Relaxed point defects in TiZr2Hf4N8 (I4/mmm)

Each is one defect in a periodic cell, named by the atoms that it adds and removes. Nearby atoms may have rearranged, and its site needn't be the most stable one. Unless it was free, the lattice is the bulk crystal's, which may come from another functional.

One interstitial He atom (HeHf16N32Ti4Zr8), relaxed in r2SCAN with the lattice free:
61
Lattice="-6.3431 -6.3431 0 -6.3431 0 8.9676 -25.3725 0 17.9352" pbc="T T T"
N -4.687 -4.661 0.019
N -1.708 -1.682 0.019
Hf -7.95 -4.762 2.255
Hf -4.782 -1.588 2.259
N -11.235 -4.866 4.502
He -9.54 -3.172 4.502
Zr -6.363 -3.172 4.502
N -7.846 -1.477 4.502
N -4.879 -1.49 4.502
Ti -6.369 0 4.502
Zr -3.197 -0.006 4.502
N -6.369 0 6.621
Hf -11.131 -4.762 6.749
N -12.712 -3.172 6.745
Hf -7.95 -1.581 6.749
N -9.541 0 6.745
N -9.541 -3.172 6.891
N -14.395 -4.661 8.985
Ti -15.884 -3.172 8.989
Zr -12.712 -3.172 8.986
Ti -9.541 -3.172 8.983
N -11.03 -1.682 8.987
Zr -9.541 0 8.986
N -15.884 -3.172 11.081
Hf -17.474 -4.762 11.223
N -19.055 -3.172 11.227
N -12.713 -3.172 11.227
Hf -14.293 -1.581 11.223
N -15.884 0 11.227
N -9.541 0 11.227
N -12.712 0 11.351
Zr -22.227 -6.337 13.47
N -23.908 -4.853 13.47
N -20.545 -4.853 13.47
Zr -19.062 -3.172 13.47
N -20.545 -1.49 13.47
N -17.578 -1.477 13.47
Ti -19.055 0 13.47
N -19.055 0 15.588
Hf -26.98 -4.762 15.716
Hf -23.811 -4.755 15.713
Hf -20.643 -4.755 15.713
N -25.399 -3.172 15.712
Hf -23.811 -1.588 15.713
Hf -20.643 -1.588 15.713
Hf -17.474 -1.581 15.717
N -22.227 0 15.712
N -22.227 -3.172 15.836
N -27.081 -4.661 17.954
N -23.716 -4.661 17.953
Zr -25.399 -3.172 17.954
N -23.716 -1.682 17.953
N -20.738 -1.682 17.953
Zr -22.227 0 17.954
N -28.57 -3.172 20.071
Hf -30.154 -4.755 20.194
Hf -26.986 -4.755 20.194
Hf -26.986 -1.588 20.194
Hf -23.817 -1.581 20.191
N -25.399 0 20.319
N -33.218 -4.866 22.437
